Relaxed point defects in Hf2Al3C4 (P63/mmc)

Each is one defect in a periodic cell, named by the atoms that it adds and removes. Nearby atoms may have rearranged, and its site needn't be the most stable one. Unless it was free, the lattice is the bulk crystal's, which may come from another functional.

One interstitial H atom (Al24C32HHf16), relaxed in r2SCAN with the lattice free:
73
Lattice="3.3303 5.7678 0.0003 3.3303 -5.7678 -0.0003 0 -0.0011 -22.0521" pbc="T T T"
C 3.334 -0.018 -22.04
C 1.669 2.865 -22.038
C 4.998 2.865 -22.038
C 3.334 5.749 -22.033
Hf 3.334 -1.945 -20.778
Hf 1.663 0.943 -20.762
Hf 5.004 0.943 -20.762
Hf 3.334 3.829 -20.746
C 3.334 -3.864 -19.275
C 1.666 -0.981 -19.224
C 5.002 -0.981 -19.224
C 3.334 1.907 -19.194
Al 1.698 -2.908 -18.533
Al 4.97 -2.908 -18.533
Al 0.003 0.004 -18.528
Al 3.334 -0.03 -18.545
Al 3.334 1.905 -16.615
Al 1.669 -0.98 -16.546
Al 4.999 -0.98 -16.546
C 3.334 -0.018 -16.531
C 1.668 2.865 -16.526
C 5 2.865 -16.526
C 3.334 5.751 -16.524
Al 3.334 -3.863 -16.391
Al 3.334 -0.008 -14.527
Al 1.698 2.873 -14.515
Al 4.969 2.873 -14.515
Al 3.334 5.725 -14.512
C 3.334 -3.863 -13.877
C 1.672 -0.979 -13.816
C 4.996 -0.979 -13.816
C 3.334 1.902 -13.797
Hf 3.334 -1.937 -12.294
Hf 1.67 0.94 -12.296
Hf 4.997 0.94 -12.296
Hf 3.334 3.829 -12.279
C 3.334 -0.021 -11.019
C 1.666 2.867 -11.017
C 5.002 2.867 -11.017
C 3.334 5.75 -11.012
Hf 3.334 -3.87 -9.763
Hf 3.334 1.901 -9.781
Hf 1.666 -0.975 -9.749
Hf 5.002 -0.975 -9.749
C 1.665 0.939 -8.226
C 5.003 0.939 -8.226
C 3.334 3.834 -8.182
C 3.334 -1.938 -8.091
Al 1.708 2.826 -7.551
Al 4.959 2.826 -7.551
Al 0.003 -0.001 -7.529
Al 3.334 0.046 -7.543
Al 3.334 -1.939 -5.878
Al 3.334 3.832 -5.616
C 1.677 -2.895 -5.508
C 3.334 -0.027 -5.505
Al 1.665 0.942 -5.51
Al 5.003 0.942 -5.51
C 1.66 2.872 -5.508
C 3.334 5.75 -5.514
H 3.334 -1.956 -3.855
Al 3.334 0.052 -3.49
Al 1.745 2.839 -3.498
Al 4.922 2.839 -3.498
Al 3.334 5.736 -3.505
C 1.663 0.943 -2.805
C 5.005 0.943 -2.805
C 3.334 3.833 -2.768
C 3.334 -1.94 -2.748
Hf 3.334 -3.883 -1.256
Hf 1.649 -0.97 -1.245
Hf 5.019 -0.97 -1.245
Hf 3.334 1.908 -1.223

One interstitial F atom (Al42C56FHf28), relaxed in r2SCAN with the lattice free:
127
Lattice="6.6534 5.762 0 1.6634 -8.6431 0 0 0 -22.1437" pbc="T T T"
C 1.677 -2.877 -22.118
C 4.997 -2.882 -22.118
C 3.341 -0.004 -22.118
C 5.002 2.881 -22.117
Hf 1.672 -4.809 -20.869
Hf 6.672 -1.92 -20.869
Hf 1.671 0.966 -20.869
Hf 4.998 -4.809 -20.847
Hf 3.338 -1.921 -20.839
Hf 5.01 0.961 -20.847
Hf 6.661 3.848 -20.847
C 1.675 -6.723 -19.377
C 3.337 -3.852 -19.276
C 6.671 -3.845 -19.336
C 1.667 -0.954 -19.276
C 5.012 -0.957 -19.276
C 3.339 1.928 -19.336
C 6.659 1.917 -19.336
Al 3.321 -5.801 -18.62
Al 1.65 -2.896 -18.636
Al 5.027 -2.896 -18.636
Al 8.304 -2.847 -18.62
Al 3.338 0.029 -18.636
Al 6.707 0.004 -18.62
Al 5.002 2.881 -18.617
Al 3.338 -3.843 -16.736
Al 1.674 -0.96 -16.736
Al 5.003 -0.96 -16.736
C 3.337 -5.762 -16.612
Al 6.665 -3.84 -16.575
C 1.676 -2.88 -16.621
C 5.001 -2.881 -16.621
C 0.012 0.001 -16.612
C 3.339 -0.001 -16.621
C 6.666 -0.001 -16.612
Al 3.338 1.92 -16.575
Al 6.666 1.92 -16.575
C 5.002 2.881 -16.61
Al 1.675 -6.723 -16.446
Al 3.361 -5.723 -14.603
Al 1.699 -2.867 -14.616
Al 4.978 -2.868 -14.616
Al 0.034 -0.039 -14.603
Al 3.339 -0.028 -14.616
Al 6.62 0 -14.603
Al 5.002 2.881 -14.596
C 1.675 -6.723 -13.978
C 3.34 -3.83 -13.868
C 6.659 -3.839 -13.92
C 1.684 -0.968 -13.868
C 4.991 -0.965 -13.868
C 3.339 1.914 -13.92
C 6.67 1.924 -13.92
Hf 1.678 -4.797 -12.395
Hf 5.005 -4.794 -12.366
Hf 3.338 -1.921 -12.359
Hf 6.66 -1.921 -12.395
Hf 1.678 0.955 -12.395
Hf 4.993 0.959 -12.366
Hf 6.671 3.835 -12.366
C 3.344 -5.758 -11.112
C 1.674 -2.877 -11.096
C 4.999 -2.884 -11.096
C 0.013 -0.007 -11.112
C 3.342 -0.001 -11.096
C 6.658 0.003 -11.112
C 5.002 2.881 -11.084
Hf 1.675 -6.723 -9.884
Hf 3.324 -3.853 -9.792
Hf 6.672 -3.823 -9.804
Hf 5.018 -0.967 -9.792
Hf 1.673 -0.943 -9.792
Hf 3.319 1.917 -9.804
Hf 6.678 1.905 -9.804
C 1.675 -4.739 -8.432
C 6.611 -1.952 -8.432
C 1.729 0.929 -8.432
C 4.976 -4.807 -8.21
C 3.338 -1.921 -8.239
C 5.019 0.941 -8.21
C 6.673 3.866 -8.21
Al 1.682 -2.93 -7.561
Al 5.04 -2.851 -7.561
Al 3.293 0.018 -7.561
Al 5.002 2.881 -7.587
Al 1.674 -8.545 -7.534
Al 3.253 -5.812 -7.534
Al 6.751 -0.049 -7.534
F 1.675 -6.723 -6.978
Al 5.011 -4.792 -5.686
Al 4.988 0.963 -5.686
Al 6.669 3.828 -5.686
Al 3.338 -1.921 -5.632
C 3.379 -5.741 -5.467
C 1.68 -2.893 -5.532
C 5.009 -2.871 -5.532
C 0.01 -0.046 -5.467
C 3.326 0.001 -5.532
C 6.627 0.024 -5.467
C 5.002 2.881 -5.545
Al 1.678 -4.81 -5.269
Al 6.671 -1.915 -5.269
Al 1.667 0.962 -5.269
Al 3.417 -5.721 -3.483
Al 4.952 -2.92 -3.508
Al 1.667 -2.818 -3.508
Al 3.397 -0.024 -3.508
Al 6.59 0.047 -3.483
Al 5.002 2.881 -3.531
Al 6.661 5.673 -3.483
C 1.678 -4.785 -2.87
C 6.649 -1.927 -2.87
C 1.688 0.949 -2.87
C 3.338 -1.921 -2.76
C 5.031 -4.796 -2.722
C 4.982 0.982 -2.722
C 6.656 3.813 -2.722
Hf 1.675 -6.723 -1.3
Hf 6.655 -3.854 -1.262
Hf 3.339 -3.832 -1.252
Hf 1.683 -0.966 -1.252
Hf 4.993 -0.965 -1.252
Hf 3.355 1.918 -1.262
Hf 6.66 1.936 -1.262
C 3.333 -5.766 0.002
C 0.012 0.006 0.002
C 6.671 -0.003 0.002

One interstitial O atom (Al42C56Hf28O), relaxed in r2SCAN with the lattice free:
127
Lattice="6.6628 5.7702 0 1.6657 -8.6553 0 0 0 -22.141" pbc="T T T"
C 3.333 -5.773 -22.132
C 0.003 0.002 -22.132
C 3.329 0.001 -22.132
Hf 1.66 -4.807 -20.873
Hf 5.007 -4.801 -20.866
Hf 3.335 -1.935 -20.866
Hf 6.652 -1.92 -20.866
Hf 5.003 0.966 -20.873
Hf 6.665 3.84 -20.873
Hf 1.667 0.962 -20.842
C 3.339 -3.837 -19.38
C 6.651 -3.846 -19.38
C 5.004 -0.973 -19.38
C 6.664 1.923 -19.368
C 1.658 -6.726 -19.283
C 1.666 -0.972 -19.283
C 3.342 1.928 -19.283
Al 3.334 -5.722 -18.645
Al 1.672 -2.929 -18.632
Al 4.998 -2.885 -18.615
Al 8.287 -2.908 -18.645
Al 3.373 -0.026 -18.645
Al 6.623 0.017 -18.632
Al 5.033 2.911 -18.632
Al 1.668 -6.733 -16.772
Al 1.667 -0.96 -16.772
Al 3.331 1.923 -16.772
C 3.332 -5.769 -16.636
C 1.666 -2.882 -16.626
C 4.998 -2.885 -16.62
C 0 -0.001 -16.636
C 3.333 -0.001 -16.636
C 6.667 -0.001 -16.626
C 4.996 2.883 -16.626
Al 3.331 -3.846 -16.493
Al 6.663 -3.848 -16.493
Al 4.999 -0.962 -16.493
Al 6.664 1.923 -16.53
Al 3.33 -5.814 -14.629
Al 4.998 -2.885 -14.6
Al 1.66 -2.839 -14.616
Al 0.04 0.02 -14.629
Al 3.295 0.024 -14.629
Al 6.707 -0.018 -14.616
Al 4.961 2.856 -14.616
C 3.325 -3.851 -13.98
C 6.671 -3.852 -13.98
C 4.998 -0.954 -13.98
C 6.664 1.923 -13.957
C 1.681 -6.74 -13.868
C 1.666 -0.945 -13.868
C 3.318 1.915 -13.868
Hf 1.679 -4.809 -12.381
Hf 4.972 -4.824 -12.379
Hf 3.332 -1.894 -12.379
Hf 6.69 -1.938 -12.379
Hf 1.667 0.962 -12.351
Hf 4.992 0.951 -12.381
Hf 6.657 3.857 -12.381
C 3.326 -5.547 -11.173
C 8.139 -3.002 -11.173
C 3.529 -0.107 -11.173
C 1.658 -2.871 -11.094
C 4.998 -2.885 -11.11
C 6.68 0 -11.094
C 4.99 2.87 -11.094
O 1.667 0.962 -10.327
Hf 1.643 -6.708 -9.771
Hf 3.334 -3.843 -9.819
Hf 6.659 -3.848 -9.819
Hf 1.657 -0.994 -9.771
Hf 5.001 -0.965 -9.819
Hf 3.365 1.931 -9.771
Hf 6.664 1.923 -9.815
C 1.652 -4.81 -8.295
C 5.01 -4.811 -8.269
C 3.324 -1.933 -8.269
C 6.659 -1.912 -8.269
C 5.004 0.975 -8.295
C 6.672 3.835 -8.295
C 1.667 0.962 -7.884
Al 4.998 -2.885 -7.558
Al 3.322 -5.719 -7.526
Al 1.654 -2.902 -7.534
Al 3.382 -0.017 -7.526
Al 6.656 0.019 -7.534
Al 5.019 2.882 -7.534
Al 6.624 5.735 -7.526
Al 1.667 0.962 -5.788
C 3.334 -5.758 -5.5
Al 4.998 -4.809 -5.5
C 1.663 -2.885 -5.519
C 4.998 -2.885 -5.531
C 8.318 -2.89 -5.5
Al 3.332 -1.923 -5.5
Al 6.664 -1.923 -5.5
C 3.342 -0.008 -5.5
C 6.665 0.003 -5.519
C 5 2.882 -5.519
Al 1.671 -4.81 -5.412
Al 4.995 0.958 -5.412
Al 6.662 3.851 -5.412
Al 1.698 -8.62 -3.513
Al 3.347 -5.815 -3.513
Al 1.68 -2.879 -3.496
Al 4.998 -2.885 -3.51
Al 3.286 0.01 -3.513
Al 6.662 -0.016 -3.496
Al 4.985 2.894 -3.496
C 1.671 -4.815 -2.837
C 4.995 -4.807 -2.805
C 3.335 -1.922 -2.805
C 6.664 -1.926 -2.805
C 4.99 0.961 -2.837
C 6.667 3.854 -2.837
C 1.667 0.962 -2.725
Hf 1.671 -6.736 -1.266
Hf 3.335 -3.857 -1.284
Hf 6.671 -3.84 -1.284
Hf 1.668 -0.956 -1.266
Hf 4.989 -0.959 -1.284
Hf 3.327 1.922 -1.266
Hf 6.664 1.923 -1.283
C 1.667 -2.889 -0.008
C 4.998 -2.885 -0.01
C 6.661 0.001 -0.008
C 5.001 2.887 -0.008

One interstitial He atom (Al42C56HeHf28), relaxed in r2SCAN with the lattice free:
127
Lattice="6.6522 5.761 0 1.6631 -8.6415 0 0 0 -22.0859" pbc="T T T"
C 4.978 -2.874 -22.074
C 8.3 -2.877 -22.074
C 6.642 0.001 -22.074
Hf 1.659 -4.792 -20.808
Hf 4.977 -4.804 -20.818
Hf 3.305 -1.912 -20.808
Hf 6.64 -1.917 -20.789
Hf 1.656 0.967 -20.818
Hf 4.971 0.967 -20.818
Hf 6.641 3.834 -20.808
C 3.304 -3.837 -19.306
C 1.656 -0.965 -19.306
C 3.314 1.924 -19.312
C 6.645 1.932 -19.306
C 1.66 -6.714 -19.228
C 6.639 -3.847 -19.228
C 4.969 -0.951 -19.228
Al 3.348 -5.739 -18.576
Al 1.651 -2.877 -18.564
Al 4.943 -2.895 -18.588
Al 0.02 -0.016 -18.588
Al 3.281 0.024 -18.576
Al 6.641 0.042 -18.588
Al 4.976 2.846 -18.576
Al 1.651 -6.717 -16.698
Al 6.64 -3.838 -16.698
Al 4.977 -0.956 -16.698
C 3.314 -5.758 -16.567
C 1.651 -2.877 -16.56
C 4.978 -2.876 -16.575
C 8.302 -2.877 -16.575
C 3.314 0.004 -16.567
C 6.64 0.003 -16.575
C 4.977 2.885 -16.567
Al 3.315 -3.837 -16.481
Al 1.65 -0.956 -16.481
Al 3.314 1.924 -16.467
Al 6.639 1.923 -16.481
Al 3.28 -5.775 -14.557
Al 5.009 -2.86 -14.569
Al 8.272 -2.858 -14.569
Al 3.346 -0.017 -14.557
Al 6.639 -0.033 -14.569
Al 4.978 2.922 -14.557
Al 1.651 -2.877 -14.543
C 3.323 -3.838 -13.894
C 1.647 -0.948 -13.894
C 3.314 1.924 -13.9
C 6.634 1.916 -13.894
C 1.641 -6.722 -13.82
C 6.641 -3.827 -13.82
C 4.985 -0.962 -13.82
Hf 1.642 -4.803 -12.329
Hf 4.975 -4.792 -12.338
Hf 3.323 -1.921 -12.329
Hf 6.64 -1.917 -12.312
Hf 1.648 0.96 -12.338
Hf 4.982 0.963 -12.338
Hf 6.639 3.855 -12.329
C 3.31 -5.759 -11.061
C 1.651 -2.877 -11.06
C 3.317 0.001 -11.061
C 4.977 2.888 -11.061
C 4.976 -2.878 -11.045
C 8.305 -2.877 -11.045
C 6.639 0.005 -11.045
Hf 1.655 -6.719 -9.766
Hf 3.312 -3.841 -9.784
Hf 6.636 -3.84 -9.766
Hf 1.655 -0.956 -9.784
Hf 4.976 -0.952 -9.766
Hf 3.314 1.924 -9.785
Hf 6.638 1.927 -9.784
C 4.975 -4.808 -8.289
C 1.662 0.967 -8.289
C 4.969 0.971 -8.289
C 1.645 -4.793 -8.241
C 3.313 -1.924 -8.241
C 6.64 -1.917 -8.154
C 6.647 3.847 -8.241
Al 3.294 -5.747 -7.534
Al 1.651 -2.877 -7.541
Al 4.949 -2.927 -7.538
Al 0.045 0.004 -7.538
Al 3.315 -0.019 -7.534
Al 6.61 0.053 -7.538
Al 4.996 2.896 -7.534
He 3.314 1.924 -6.765
Al 6.64 -1.917 -5.724
C 3.306 -5.751 -5.503
Al 1.646 -4.797 -5.521
C 1.651 -2.877 -5.519
C 4.981 -2.871 -5.519
C 8.296 -2.876 -5.519
Al 3.316 -1.921 -5.521
C 3.312 -0.006 -5.503
C 6.643 -0.003 -5.519
C 4.987 2.887 -5.503
Al 6.643 3.848 -5.521
Al 4.979 -4.782 -5.339
Al 1.637 0.958 -5.339
Al 4.989 0.954 -5.339
Al 3.282 -5.736 -3.489
Al 1.651 -2.877 -3.505
Al 8.247 -2.88 -3.505
Al 5.003 -2.826 -3.505
Al 3.311 -0.035 -3.489
Al 6.671 -0.044 -3.505
Al 5.011 2.901 -3.489
C 4.981 -4.783 -2.867
C 1.636 0.96 -2.867
C 4.988 0.953 -2.867
C 1.64 -4.791 -2.791
C 3.314 -1.929 -2.791
C 6.651 3.851 -2.791
C 6.64 -1.917 -2.737
Hf 1.644 -6.72 -1.258
Hf 3.317 -3.827 -1.275
Hf 6.641 -3.83 -1.258
Hf 1.641 -0.958 -1.275
Hf 4.982 -0.961 -1.258
Hf 3.314 1.924 -1.287
Hf 6.647 1.916 -1.275
C 3.318 -5.757 -0.008
C 1.651 -2.877 -0.003
C 3.311 0.007 -0.008
C 4.975 2.88 -0.008

One interstitial B atom (Al42BC56Hf28), relaxed in r2SCAN with the lattice free:
127
Lattice="6.6406 5.751 0 1.6602 -8.6264 0 0 0 -22.1753" pbc="T T T"
Hf 1.661 0.958 -21.038
Hf 1.666 -4.808 -20.906
Hf 4.961 -4.815 -20.932
Hf 3.312 -1.889 -20.932
Hf 6.671 -1.924 -20.932
Hf 4.966 0.961 -20.906
Hf 6.652 3.846 -20.906
C 1.633 -6.703 -19.529
C 1.669 -0.986 -19.529
C 3.341 1.938 -19.529
C 6.641 1.917 -19.263
C 3.316 -3.914 -19.243
C 6.714 -3.799 -19.243
C 4.914 -0.914 -19.243
Al 3.314 -6.004 -18.684
Al 4.981 -2.876 -18.74
Al 1.678 -2.809 -18.682
Al 6.69 -0.048 -18.682
Al 0.223 0.12 -18.684
Al 3.106 0.132 -18.684
Al 4.915 2.857 -18.682
B 1.661 0.958 -17.101
Al 3.365 -3.964 -16.972
Al 6.732 -3.731 -16.972
Al 4.847 -0.932 -16.972
Al 6.641 1.917 -16.886
C 4.981 -2.876 -16.679
C 3.316 -5.953 -16.607
C 1.714 -2.981 -16.631
C 6.524 0.006 -16.631
C 0.178 0.097 -16.607
C 3.148 0.105 -16.607
C 5.046 2.974 -16.631
Al 1.513 -6.632 -16.196
Al 1.668 -1.125 -16.196
Al 3.462 2.006 -16.196
Al 4.981 -2.876 -14.666
Al 1.688 -3.061 -14.587
Al 6.467 0.069 -14.587
Al 5.128 2.991 -14.587
Al 3.325 -5.689 -14.528
Al 8.246 -2.904 -14.528
Al 3.374 -0.034 -14.528
C 1.606 -6.674 -14.04
C 1.658 -1.024 -14.04
C 3.38 1.947 -14.04
C 3.357 -3.839 -13.823
C 6.628 -3.801 -13.823
C 4.96 -0.987 -13.823
C 6.641 1.917 -13.809
Hf 1.643 -4.793 -12.314
Hf 4.998 -4.769 -12.347
Hf 3.333 -1.943 -12.347
Hf 6.613 -1.914 -12.347
Hf 1.661 0.958 -12.344
Hf 4.99 0.974 -12.314
Hf 6.651 3.818 -12.314
C 1.667 -8.619 -11.087
C 3.325 -5.76 -11.087
C 1.66 -2.887 -11.056
C 4.981 -2.876 -11.068
C 3.311 0.002 -11.087
C 6.632 0.006 -11.056
C 4.991 2.88 -11.056
Hf 1.666 -6.716 -9.807
Hf 3.331 -3.846 -9.79
Hf 6.647 -3.82 -9.79
Hf 1.664 -0.952 -9.807
Hf 4.966 -0.961 -9.79
Hf 3.314 1.916 -9.807
Hf 6.641 1.917 -9.764
C 4.975 -4.786 -8.284
C 3.33 -1.915 -8.284
C 6.639 -1.926 -8.284
C 1.661 0.958 -8.315
C 1.669 -4.8 -8.206
C 4.971 0.955 -8.206
C 6.644 3.844 -8.206
Al 1.674 -8.583 -7.556
Al 3.352 -5.784 -7.556
Al 1.695 -2.857 -7.571
Al 3.277 -0.011 -7.556
Al 6.64 -0.039 -7.571
Al 4.948 2.896 -7.571
Al 4.981 -2.876 -7.549
Al 1.662 -4.794 -5.687
Al 4.98 0.958 -5.687
Al 6.642 3.835 -5.687
C 1.66 -2.877 -5.556
C 6.641 0.001 -5.556
C 4.983 2.875 -5.556
C 3.32 -5.752 -5.546
Al 4.982 -4.794 -5.479
C 4.981 -2.876 -5.542
Al 3.32 -1.917 -5.479
Al 6.642 -1.916 -5.479
C 0.002 0 -5.546
C 3.321 0.001 -5.546
Al 1.661 0.958 -5.377
Al 3.291 -5.713 -3.536
Al 1.63 -2.895 -3.55
Al 4.981 -2.876 -3.523
Al 3.369 0.006 -3.536
Al 6.64 0.037 -3.55
Al 5.014 2.858 -3.55
Al 6.623 5.706 -3.536
C 4.988 -4.799 -2.864
C 3.313 -1.92 -2.864
C 6.643 -1.908 -2.864
C 1.661 0.958 -2.915
C 1.65 -4.784 -2.794
C 4.994 0.964 -2.794
C 6.64 3.82 -2.794
Hf 1.652 -6.702 -1.331
Hf 3.313 -3.824 -1.294
Hf 6.637 -3.846 -1.294
Hf 1.659 -0.97 -1.331
Hf 4.994 -0.957 -1.294
Hf 3.332 1.921 -1.331
Hf 6.641 1.917 -1.278
C 3.319 -5.739 -0.05
C 1.662 -2.874 -0.01
C 4.981 -2.876 -0.01
C 3.333 -0.005 -0.05
C 6.643 -0.002 -0.01
C 4.979 2.875 -0.01
C 6.632 5.743 -0.05

One interstitial N atom (Al42C56Hf28N), relaxed in r2SCAN with the lattice free:
127
Lattice="8.3204 -2.8814 0.0072 1.6627 -8.6482 0.0238 0.0021 0.0615 -22.153" pbc="T T T"
C 6.653 -5.723 -22.132
C 1.659 -2.844 -22.125
C 8.32 -2.845 -22.133
Hf 3.336 -7.642 -20.856
Hf 6.651 -7.645 -20.869
Hf 1.662 -4.77 -20.854
Hf 4.984 -4.758 -20.866
Hf 8.316 -4.767 -20.85
Hf 3.331 -1.876 -20.87
Hf 8.309 -10.526 -20.849
C 6.648 -9.563 -19.355
C 4.987 -6.681 -19.36
C 3.333 -3.801 -19.367
C 1.666 -6.67 -19.284
C 8.316 -6.683 -19.289
C 6.64 -3.795 -19.291
C 1.676 -0.917 -19.289
Al 8.317 -2.83 -18.659
Al 5.025 -8.579 -18.618
Al 8.285 -8.615 -18.627
Al 3.358 -5.699 -18.622
Al 6.625 -5.735 -18.637
Al 1.693 -2.862 -18.642
Al 4.956 -2.814 -18.63
Al 1.664 -0.907 -16.769
Al 1.662 -6.672 -16.728
Al 8.319 -6.672 -16.709
Al 6.654 -3.788 -16.738
C 9.982 -11.476 -16.616
C 4.989 -8.594 -16.609
C 8.318 -8.594 -16.614
C 3.326 -5.712 -16.615
C 6.654 -5.71 -16.624
C 1.663 -2.828 -16.631
C 4.991 -2.828 -16.623
Al 6.654 -9.554 -16.491
Al 4.992 -6.672 -16.513
Al 3.327 -3.789 -16.507
Al 1.662 -8.591 -14.621
Al 4.951 -8.606 -14.601
Al 8.348 -8.574 -14.608
Al 3.297 -5.732 -14.605
Al 6.684 -5.689 -14.62
Al 1.633 -2.794 -14.627
Al 5.028 -2.842 -14.612
C 4.995 -6.665 -13.951
C 3.32 -3.782 -13.965
C 6.657 -9.547 -13.949
C 1.656 -6.675 -13.872
C 8.322 -6.657 -13.883
C 6.668 -3.784 -13.88
C 1.649 -0.895 -13.88
Hf 8.339 -10.501 -12.355
Hf 3.308 -7.628 -12.358
Hf 6.652 -7.635 -12.39
Hf 1.661 -4.734 -12.404
Hf 4.992 -4.746 -12.396
Hf 8.32 -4.742 -12.381
Hf 3.326 -1.856 -12.401
C 1.66 -8.561 -11.073
C 4.992 -8.59 -11.097
C 8.314 -8.586 -11.109
C 3.332 -5.705 -11.126
C 6.628 -5.701 -11.11
C 1.661 -2.801 -11.122
C 5.021 -2.821 -11.123
Hf 8.302 -6.645 -9.851
Hf 3.336 -3.764 -9.863
Hf 6.664 -9.559 -9.797
Hf 4.983 -6.673 -9.821
Hf 6.644 -3.788 -9.801
Hf 1.675 -0.862 -9.83
Hf 1.661 -6.576 -9.746
C 1.68 -4.527 -8.654
C 8.268 -10.592 -8.311
C 3.363 -7.7 -8.32
C 6.683 -7.676 -8.278
C 4.961 -4.812 -8.269
C 3.367 -1.857 -8.293
C 8.294 -4.73 -8.215
Al 1.691 -2.767 -7.65
N 1.635 -5.48 -7.563
Al 1.649 -8.554 -7.53
Al 5.006 -8.609 -7.524
Al 6.631 -5.783 -7.547
Al 4.995 -2.905 -7.543
Al 8.148 -8.806 -7.404
Al 3.455 -5.908 -7.433
Al 1.652 -4.93 -5.685
Al 8.331 -4.823 -5.711
C 1.661 -2.962 -5.615
Al 3.316 -1.959 -5.561
C 4.983 -8.682 -5.494
C 6.668 -5.78 -5.513
C 4.982 -2.913 -5.513
C 8.317 -2.899 -5.517
C 8.258 -8.702 -5.406
C 3.374 -5.815 -5.425
Al 5.004 -4.827 -5.403
Al 8.305 -10.613 -5.259
Al 3.328 -7.725 -5.282
Al 6.636 -7.699 -5.324
Al 1.638 -2.945 -3.553
Al 4.993 -8.718 -3.463
Al 3.31 -5.76 -3.461
Al 6.695 -5.752 -3.487
Al 8.32 -2.977 -3.485
Al 4.94 -2.913 -3.479
Al 8.34 -8.647 -3.446
C 8.312 -10.614 -2.829
C 3.32 -7.727 -2.834
C 6.642 -7.697 -2.814
C 5.002 -4.824 -2.793
C 3.294 -1.968 -2.797
C 1.662 -4.82 -2.733
C 8.338 -4.85 -2.747
Hf 4.995 -6.745 -1.267
Hf 3.308 -3.864 -1.251
Hf 1.657 -1.005 -1.262
Hf 6.652 -9.634 -1.244
Hf 1.661 -6.758 -1.249
Hf 8.325 -6.744 -1.242
Hf 6.65 -3.869 -1.248
C 4.988 -8.668 0.017
C 8.317 -8.676 0.025
C 3.323 -5.793 0.017
C 4.988 -2.901 0.009
